Relaxed structures: TiMoCo6

One point defect at a time was put into TiMoCo6: Co-on-Ti antisite; Mo-on-Ti antisite; Co vacancy (site 3 of 4). The perfect cell has 32 atoms. Its lattice was held, and the atoms relaxed.

TiMoCo6 (Pmm2), spin-polarized, relaxed in PBEsol:
{"group": "Pmm2", "cell": {"a": 4.018, "b": 5.024, "c": 4.397}, "sites": [["Co", "1b", 0, 0.5, 0.0272], ["Co", "1c", 0.5, 0, 0.6522], ["Co", "2g", 0, 0.2475, 0.5052], ["Co", "2h", 0.5, 0.2554, 0.1827], ["Mo", "1d", 0.5, 0.5, 0.6839], ["Ti", "1a", 0, 0, 0.0009]]}

A neutral Co-on-Ti antisite in TiMoCo6 (Pmm2), 32-atom cell, spin-polarized, relaxed in PBEsol:
{"group": "Imm2", "cell": {"a": 8.035, "b": 10.048, "c": 8.794}, "sites": [["Co", "2a", 0, 0, 0.001], ["Co", "4c", 0.2466, 0, 0.8334], ["Co", "4c", 0.2483, 0.5, 0.8269], ["Co", "4d", 0, 0.1214, 0.2483], ["Co", "4d", 0, 0.1223, 0.7585], ["Co", "4d", 0, 0.2469, 0.0128], ["Co", "4d", 0, 0.25, 0.5144], ["Co", "4d", 0, 0.3749, 0.7502], ["Co", "4d", 0, 0.3761, 0.2537], ["Co", "8e", 0.2445, 0.1228, 0.0872], ["Co", "8e", 0.25, 0.1265, 0.5922], ["Mo", "8e", 0.2481, 0.2474, 0.3413], ["Ti", "2a", 0, 0, 0.5005], ["Ti", "2b", 0, 0.5, 0.5003], ["Ti", "2b", 0, 0.5, 0.9987]]}

A neutral Co-on-Ti antisite in TiMoCo6 (Pmm2), 32-atom cell, spin-polarized, relaxed in r2SCAN (doubtful):
{"group": "Imm2", "cell": {"a": 8.308, "b": 9.835, "c": 9.189}, "sites": [["Co", "2a", 0, 0, 0.9831], ["Co", "4c", 0.2427, 0, 0.8371], ["Co", "4c", 0.2497, 0.5, 0.83], ["Co", "4d", 0, 0.1253, 0.2415], ["Co", "4d", 0, 0.1267, 0.7515], ["Co", "4d", 0, 0.2456, 0.0102], ["Co", "4d", 0, 0.2504, 0.5128], ["Co", "4d", 0, 0.3711, 0.7421], ["Co", "4d", 0, 0.3724, 0.2443], ["Co", "8e", 0.246, 0.1198, 0.0961], ["Co", "8e", 0.2493, 0.3799, 0.1007], ["Mo", "8e", 0.2468, 0.2455, 0.3564], ["Ti", "2a", 0, 0, 0.4838], ["Ti", "2b", 0, 0.5, 0.4814], ["Ti", "2b", 0, 0.5, 0.98]]}

A neutral Mo-on-Ti antisite in TiMoCo6 (Pmm2), 32-atom cell, spin-polarized, relaxed in PBEsol:
{"group": "Imm2", "cell": {"a": 8.035, "b": 10.048, "c": 8.794}, "sites": [["Co", "4c", 0.2494, 0.5, 0.8274], ["Co", "4c", 0.2496, 0, 0.8275], ["Co", "4d", 0, 0.1238, 0.2525], ["Co", "4d", 0, 0.1239, 0.754], ["Co", "4d", 0, 0.2502, 0.013], ["Co", "4d", 0, 0.2504, 0.513], ["Co", "4d", 0, 0.3759, 0.7522], ["Co", "4d", 0, 0.3762, 0.2525], ["Co", "8e", 0.2484, 0.1268, 0.0901], ["Co", "8e", 0.2497, 0.1275, 0.5912], ["Mo", "2a", 0, 0, 0.0012], ["Mo", "8e", 0.2495, 0.2493, 0.3418], ["Ti", "2a", 0, 0, 0.5009], ["Ti", "2b", 0, 0.5, 0.0004], ["Ti", "2b", 0, 0.5, 0.5006]]}

A neutral Mo-on-Ti antisite in TiMoCo6 (Pmm2), 32-atom cell, spin-polarized, relaxed in r2SCAN (doubtful):
{"group": "Imm2", "cell": {"a": 8.308, "b": 9.835, "c": 9.189}, "sites": [["Co", "4c", 0.2473, 0, 0.8352], ["Co", "4c", 0.2496, 0, 0.3283], ["Co", "4d", 0, 0.1268, 0.747], ["Co", "4d", 0, 0.1279, 0.2455], ["Co", "4d", 0, 0.2494, 0.5108], ["Co", "4d", 0, 0.2505, 0.0116], ["Co", "4d", 0, 0.3713, 0.7439], ["Co", "4d", 0, 0.3731, 0.245], ["Co", "8e", 0.2494, 0.1228, 0.097], ["Co", "8e", 0.2495, 0.3798, 0.0993], ["Mo", "2a", 0, 0, 0.9909], ["Mo", "8e", 0.2495, 0.2487, 0.3554], ["Ti", "2a", 0, 0, 0.4825], ["Ti", "2b", 0, 0.5, 0.485], ["Ti", "2b", 0, 0.5, 0.9796]]}

A neutral Co vacancy (site 3 of 4) in TiMoCo6 (Pmm2), 32-atom cell, spin-polarized, relaxed in PBEsol:
31
Lattice="-4.0177 -5.024 -4.3972 4.0177 5.024 -4.3972 4.0177 -5.024 -4.3972" pbc="T T T"
Ti 4.018 -4.975 -13.082
Co 2.018 -6.298 -9.596
Co 1.977 -3.753 -9.615
Co 1.998 -1.27 -9.593
Co 6.037 -1.27 -9.593
Co 4.018 -2.508 -8.962
Ti 4.018 -4.94 -8.894
Ti 0 -5.013 -8.792
Ti 4.018 0.012 -8.782
Mo 1.955 -7.572 -7.383
Mo 2.017 -2.532 -7.419
Co 2.021 -5.037 -7.287
Co 2.003 -0.004 -7.242
Co 6.033 -0.004 -7.242
Co 0 -6.259 -6.612
Co 0 -3.794 -6.611
Co 4.018 -3.812 -6.615
Co 0 -1.309 -6.609
Co 4.018 -1.25 -6.628
Co 4.018 1.254 -6.633
Co -2.017 -3.742 -5.179
Co 2.017 -3.742 -5.179
Co 2 -1.274 -5.198
Co 2.041 1.271 -5.218
Co 4.018 -2.484 -4.559
Co 0 -2.493 -4.469
Co 4.018 2.538 -4.527
Mo 2.063 -2.548 -2.985
Mo 2 2.492 -3.022
Co 1.996 -0.013 -2.889
Co 0 -1.248 -2.247

A neutral Co vacancy (site 3 of 4) in TiMoCo6 (Pmm2), 32-atom cell, spin-polarized, relaxed in r2SCAN (doubtful):
31
Lattice="-4.154 -4.9174 -4.5945 4.154 4.9174 -4.5945 4.154 -4.9174 -4.5945" pbc="T T T"
Ti 4.154 -4.816 -13.449
Co 2.118 -6.121 -10.11
Co 2.083 -3.707 -10.124
Co 2.055 -1.183 -10.1
Co 6.254 -1.183 -10.1
Co 4.154 -2.445 -9.327
Ti 0 -4.901 -9.066
Ti 4.154 -4.872 -9.059
Ti 4.154 0.01 -9.035
Mo 2.034 -7.407 -7.874
Mo 2.088 -2.453 -7.875
Mo 6.22 -2.453 -7.875
Co 2.07 -4.923 -7.664
Co 2.099 0.001 -7.62
Co 6.21 0.001 -7.62
Co 0 -6.25 -6.869
Co 4.154 -1.252 -6.85
Co 0 -3.697 -6.85
Co 4.154 -3.676 -6.849
Co 0 -1.337 -6.788
Co 4.154 1.308 -6.826
Co -2.09 -3.746 -5.496
Co 2.09 -3.746 -5.496
Co 2.036 -1.204 -5.515
Co 2.071 1.21 -5.529
Co 4.154 -2.434 -4.754
Co 4.154 2.506 -4.677
Co 0 -2.471 -4.641
Mo 2.12 -2.49 -3.28
Co 2.084 -0.005 -3.07
Co 0 -1.238 -2.237
